Relaxed structures: Pnma Mg2SiO4(101) on P63mc ZnO(10-10)

1 cell of Mg2SiO4(101) on 4 of ZnO(10-10), with [010] along [1-21-3]; the film is strained by +4.7% and −3.2% in the plane and −0.1% along its normal. The learned potential PET-MAD placed the film on the substrate, for up to three pairs of terminations. DFT then relaxed up to 6 Å on each side of the interface, with the rest of the substrate held and the rest of the film rigid, and the same atoms of each slab alone.

The interface (40 Mg, 144 O, 20 Si and 64 Zn atoms), relaxed in r2SCAN+rVV10:
268
Lattice="3.232 5.2019 0 -9.6961 5.2019 0 0 0 56" pbc="T T F"
O -4.851 3.217 6.619
O -1.619 3.217 6.619
O 1.613 3.217 6.619
O -4.851 8.418 6.619
Zn -8.087 5.027 6.943
Zn -4.855 5.027 6.943
Zn -1.623 5.027 6.943
Zn 1.609 5.027 6.943
Zn -3.235 2.608 7.421
Zn -0.003 2.608 7.421
Zn -6.467 7.81 7.421
Zn -3.235 7.809 7.421
O -0.007 0.644 7.547
O -6.471 5.846 7.547
O -3.239 5.846 7.547
O -0.007 5.846 7.547
O -3.233 3.235 9.377
O -0.001 3.235 9.377
Zn -6.466 5.194 9.45
Zn -3.233 5.194 9.45
Zn -0.001 5.194 9.45
O -6.465 8.436 9.377
O -3.233 8.436 9.377
Zn -6.466 10.396 9.45
Zn -4.849 2.624 10.295
Zn -1.617 2.625 10.295
Zn 1.615 2.624 10.295
O -8.081 5.846 10.326
O -4.849 5.846 10.326
O -1.617 5.846 10.326
O 1.615 5.846 10.326
Zn -4.849 7.826 10.295
O -4.848 3.228 12.18
O -1.616 3.228 12.18
O 1.616 3.228 12.18
Zn -8.08 5.204 12.18
Zn -4.848 5.204 12.18
Zn -1.616 5.204 12.18
Zn 1.616 5.204 12.18
O -4.848 8.43 12.18
O 0 0.627 13.113
Zn -3.232 2.603 13.113
Zn 0 2.603 13.113
O -6.464 5.829 13.113
O -3.232 5.829 13.113
O 0 5.829 13.113
Zn -6.464 7.805 13.113
Zn -3.232 7.805 13.113
Zn 0 0.002 14.979
O -3.232 3.228 14.979
O 0 3.228 14.979
Zn -6.464 5.204 14.979
Zn -3.232 5.204 14.979
Zn 0 5.204 14.979
O -6.464 8.43 14.979
O -3.232 8.43 14.979
Zn -4.848 2.603 15.912
Zn -1.616 2.603 15.912
Zn 1.616 2.603 15.912
O -8.08 5.829 15.912
O -4.848 5.829 15.912
O -1.616 5.829 15.912
O 1.616 5.829 15.912
Zn -4.848 7.805 15.912
O -4.848 3.228 17.778
O -1.616 3.228 17.778
O 1.616 3.228 17.778
Zn -8.08 5.204 17.778
Zn -4.848 5.204 17.778
Zn -1.616 5.204 17.778
Zn 1.616 5.204 17.778
O -4.848 8.43 17.778
O 0 0.627 18.712
Zn -3.232 2.603 18.712
Zn 0 2.603 18.712
O -6.464 5.829 18.712
O -3.232 5.829 18.712
O 0 5.829 18.712
Zn -6.464 7.805 18.712
Zn -3.232 7.805 18.712
Zn 0 0.002 20.578
O -3.232 3.228 20.578
O 0 3.228 20.578
Zn -6.464 5.204 20.578
Zn -3.232 5.204 20.578
Zn 0 5.204 20.578
O -6.464 8.43 20.578
O -3.232 8.43 20.578
Zn -4.848 2.603 21.511
Zn -1.616 2.603 21.511
Zn 1.616 2.603 21.511
O -8.08 5.829 21.511
O -4.848 5.829 21.511
O -1.616 5.829 21.511
O 1.616 5.829 21.511
Zn -4.848 7.805 21.511
Zn 1.606 5.146 23.339
Zn -1.533 5.16 23.345
O -4.808 3.202 23.404
O -1.531 3.193 23.386
O 1.6 3.182 23.409
Zn -8.147 5.22 23.377
Zn -4.881 5.187 23.366
O -4.918 8.438 23.383
O -3.196 5.846 24.082
Zn -3.146 2.501 24.23
O -6.504 5.819 24.238
Zn -3.271 7.792 24.206
O -0.074 0.624 24.303
O 0.045 5.747 24.358
Zn -6.501 7.785 24.392
Zn 0.034 2.603 24.478
Zn -3.068 5.143 25.883
O -3 3.18 26.09
Zn -6.602 5.128 26.1
Zn 2.999 5.133 26.113
O -3.383 8.326 26.139
Zn 0.085 5.207 26.298
O -6.5 8.332 26.331
O 0.109 3.214 26.375
Zn -4.787 2.854 26.616
O -4.785 5.364 26.678
O -1.625 6.08 26.771
O -8.254 5.742 26.867
Zn -4.868 7.256 26.868
Zn -1.562 2.551 27.282
O 1.639 5.79 27.376
Zn -8.059 7.62 27.433
Mg -8.388 4.537 28.37
Mg -1.845 5.66 28.602
O -1.575 3.786 28.834
O -5.009 7.553 28.826
O -6.537 5.047 28.92
O -0.23 6.576 29.302
O -7.585 7.368 29.416
Mg 1.489 5.629 29.525
Si -6.175 6.529 29.552
Mg -3.237 8.483 29.834
O -6.392 10.056 29.766
O -2.599 6.596 30.178
Si -1.055 3.524 30.345
O -4.545 3.622 30.296
Si -1.064 7.25 30.511
O 0.417 4.209 30.632
O -1.004 1.956 30.713
O -5.675 6.26 31.106
Si -5.808 9.797 31.231
Mg 1.315 2.537 31.349
Mg -3.742 5.145 31.337
O -4.384 8.942 31.285
O -1.962 4.175 31.566
O -0.554 6.875 31.999
O -8.579 5.888 32.109
O -6.782 8.841 32.143
Mg -1.858 2.358 32.605
Mg -0.258 4.962 32.57
Mg -6.75 5.053 32.606
Mg -5.156 7.612 32.605
O -4.875 4.188 33.078
O -3.496 6.401 33.065
O 0.041 3.079 33.204
O 1.429 5.749 33.554
Mg -1.739 7.444 33.708
Mg -6.53 10.036 33.899
Si -4.462 5.461 34.016
O -5.893 6.286 34.013
O -4.644 9.089 33.991
O -2.782 2.702 34.472
O -0.956 5.658 34.494
Si 0.65 2.739 34.661
Si 0.526 6.313 34.819
O -8.972 6.35 35.009
O -7.565 8.595 34.985
O -3.887 5.187 35.503
O -2.626 7.969 35.465
Si -4.057 8.794 35.462
Mg -1.997 4.211 35.639
Mg -6.767 6.804 35.759
O -0.245 3.281 35.945
O 1.128 5.978 36.281
O -6.875 4.872 36.394
O -5.036 7.851 36.395
Mg -0.155 1.457 36.884
Mg -5.002 4.058 36.882
Mg 1.462 4.057 36.883
Mg -3.387 6.66 36.883
O -3.131 3.245 37.372
O -1.739 5.469 37.373
O -7.904 7.337 37.486
O -6.53 10.037 37.822
Mg -0.005 6.513 38.007
Mg -4.776 9.108 38.129
Si -2.717 4.525 38.304
O -4.148 5.349 38.301
O -2.887 8.133 38.264
O -1.037 1.765 38.76
O 0.79 4.722 38.782
Si -7.301 7.005 38.949
Si 2.271 5.377 39.107
O -7.227 5.414 39.297
O -5.819 7.658 39.273
O -2.142 4.251 39.791
O -0.881 7.033 39.753
Si -2.312 7.858 39.75
Mg -0.252 3.275 39.927
Mg -5.022 5.868 40.047
O -8.195 7.547 40.233
O 2.874 5.042 40.569
O -5.13 3.936 40.682
O -3.29 6.915 40.682
Mg -3.257 3.122 41.17
Mg -8.106 5.723 41.172
Mg -1.642 5.724 41.171
Mg -6.489 8.322 41.171
O -1.386 2.309 41.66
O 0.006 4.533 41.661
O -6.159 6.401 41.774
O -4.785 9.1 42.11
Mg 1.741 5.577 42.295
Mg -3.031 8.172 42.417
Si -0.972 3.589 42.592
O -2.402 4.413 42.589
O -1.142 7.197 42.552
O -8.988 6.031 43.048
O -7.161 8.987 43.07
Si -5.556 6.069 43.237
Si -5.68 9.642 43.395
O -5.481 4.477 43.585
O -4.074 6.722 43.561
O 0.864 6.097 44.041
Si -0.567 6.922 44.038
O -0.397 3.314 44.079
Mg -8.203 7.54 44.214
Mg -3.267 4.932 44.361
O -6.453 6.614 44.511
O -5.061 9.289 44.835
O -3.4 3.003 44.972
O -1.545 5.975 44.956
Mg -6.375 4.754 45.444
Mg -4.733 7.387 45.435
Mg -1.525 2.162 45.494
Mg 0.107 4.803 45.478
O 0.402 1.371 45.894
O 1.771 3.613 45.921
O -4.489 5.48 46.115
O -3.051 8.154 46.442
Mg -6.256 9.876 46.61
Mg -1.304 7.173 46.738
Si 0.82 2.645 46.832
O -0.618 3.443 46.847
O 0.574 6.257 46.909
O -7.367 5.064 47.296
O -5.464 8.052 47.289
Si -3.849 5.186 47.588
Si -4.003 8.681 47.7
O -2.359 5.742 47.776
O -3.739 3.556 47.933
Mg -6.451 6.601 48.112
O -8.235 7.477 48.284
O 2.567 5.228 48.352
Mg -1.519 4.036 48.482
Si 1.053 5.912 48.471
O -4.907 5.608 48.793
O -0.009 5.016 49.244
O -3.514 8.411 49.184
Mg 0.087 1.493 49.316
O -1.716 2.136 49.27
Mg -4.992 3.75 49.394

The strained slab of Pnma Mg2SiO4(101) alone (40 Mg, 80 O and 20 Si atoms), relaxed in r2SCAN+rVV10:
140
Lattice="3.232 5.2019 0 -9.6961 5.2019 0 0 0 34.56" pbc="T T F"
Mg -1.878 5.599 6.897
Mg -6.372 8.601 6.948
O -6.565 4.943 7.039
O -5.025 7.262 7.032
O -1.541 3.81 7.13
O -0.267 6.531 7.499
Si -6.151 6.266 7.827
O -7.427 7.326 7.914
Mg -3.411 8.418 7.882
O -6.508 10.112 8.043
Mg 1.384 5.749 8.222
O -2.634 6.578 8.385
O -4.593 3.609 8.513
Si -1.066 3.573 8.631
Si -1.121 7.255 8.719
O 0.416 4.221 8.995
O -0.979 2.022 9.089
O -5.621 6.071 9.399
O -4.428 8.894 9.466
Si -5.81 9.796 9.482
Mg -3.78 5.088 9.598
Mg 1.309 2.516 9.672
O -1.982 4.2 9.869
O -0.546 6.852 10.19
O -8.563 5.856 10.379
O -6.776 8.842 10.416
Mg -6.723 4.979 10.838
Mg -5.165 7.562 10.827
Mg -1.883 2.396 10.905
Mg -0.296 4.954 10.873
O -3.494 6.377 11.332
O -4.86 4.146 11.364
O 0.033 3.068 11.485
O 1.424 5.739 11.812
Mg -1.761 7.417 11.97
O -4.629 9.052 12.244
Mg -6.522 10.014 12.156
Si -4.462 5.439 12.283
O -5.893 6.263 12.28
O -2.782 2.679 12.739
O -0.955 5.636 12.76
Si 0.65 2.717 12.927
Si 0.526 6.29 13.085
O -8.972 6.328 13.275
O -7.564 8.572 13.252
O -2.626 7.947 13.731
Si -4.057 8.772 13.729
O -3.887 5.165 13.769
Mg -1.997 4.189 13.905
Mg -6.767 6.782 14.025
O -0.244 3.259 14.212
O 1.129 5.956 14.547
O -6.875 4.85 14.661
O -5.035 7.829 14.661
Mg -5.002 4.036 15.149
Mg 1.462 4.034 15.15
Mg -0.154 1.435 15.15
Mg -3.387 6.638 15.15
O -3.131 3.223 15.638
O -1.739 5.447 15.64
O -7.904 7.315 15.753
O -6.53 10.014 16.088
Mg -0.004 6.491 16.274
Mg -4.776 9.086 16.396
O -2.887 8.111 16.53
Si -2.717 4.503 16.571
O -4.147 5.327 16.568
O -1.036 1.743 17.027
O 0.79 4.699 17.048
Si -7.301 6.982 17.215
Si 2.271 5.354 17.373
O -5.819 7.636 17.54
O -7.226 5.391 17.563
O -0.88 7.011 18.019
Si -2.311 7.836 18.017
O -2.142 4.228 18.057
Mg -0.251 3.252 18.193
Mg -5.022 5.846 18.313
O -8.195 7.524 18.5
O 2.874 5.019 18.835
O -5.129 3.914 18.949
O -3.29 6.893 18.949
Mg -3.256 3.1 19.436
Mg -8.105 5.7 19.438
Mg -1.641 5.701 19.438
Mg -6.489 8.3 19.437
O -1.386 2.286 19.926
O 0.007 4.51 19.928
O -6.159 6.379 20.041
O -4.785 9.078 20.376
Mg 1.741 5.555 20.562
Mg -3.031 8.149 20.683
O -1.142 7.174 20.818
Si -0.971 3.566 20.858
O -2.402 4.391 20.855
O -8.987 6.009 21.314
O -7.161 8.965 21.336
Si -5.555 6.046 21.503
Si -5.679 9.62 21.661
O -4.074 6.7 21.828
O -5.481 4.455 21.851
O -0.396 3.292 22.345
O 0.865 6.074 22.307
Si -0.566 6.9 22.304
Mg -8.202 7.518 22.481
Mg -3.267 4.91 22.628
O -6.453 6.592 22.777
O -5.061 9.267 23.102
O -3.4 2.981 23.238
O -1.544 5.953 23.223
Mg -6.375 4.732 23.71
Mg 0.108 4.781 23.744
Mg -4.733 7.365 23.701
Mg -1.524 2.139 23.76
O 0.403 1.349 24.161
O 1.771 3.591 24.188
O -4.489 5.458 24.381
O -3.05 8.132 24.709
Mg -6.256 9.854 24.876
Mg -1.304 7.151 25.004
Si 0.82 2.623 25.099
O -0.617 3.421 25.113
O 0.574 6.234 25.175
O -7.367 5.042 25.562
O -5.464 8.029 25.555
Si -3.849 5.164 25.855
O -2.359 5.72 26.042
Si -4.003 8.659 25.967
O -3.739 3.534 26.199
Mg -6.451 6.579 26.379
O 2.567 5.205 26.618
O -8.235 7.455 26.55
Mg -1.518 4.014 26.748
Si 1.053 5.889 26.737
O -4.907 5.586 27.059
O -1.716 2.114 27.537
O -0.009 4.993 27.51
O -3.513 8.389 27.451
Mg 0.088 1.471 27.583
Mg -4.992 3.728 27.66
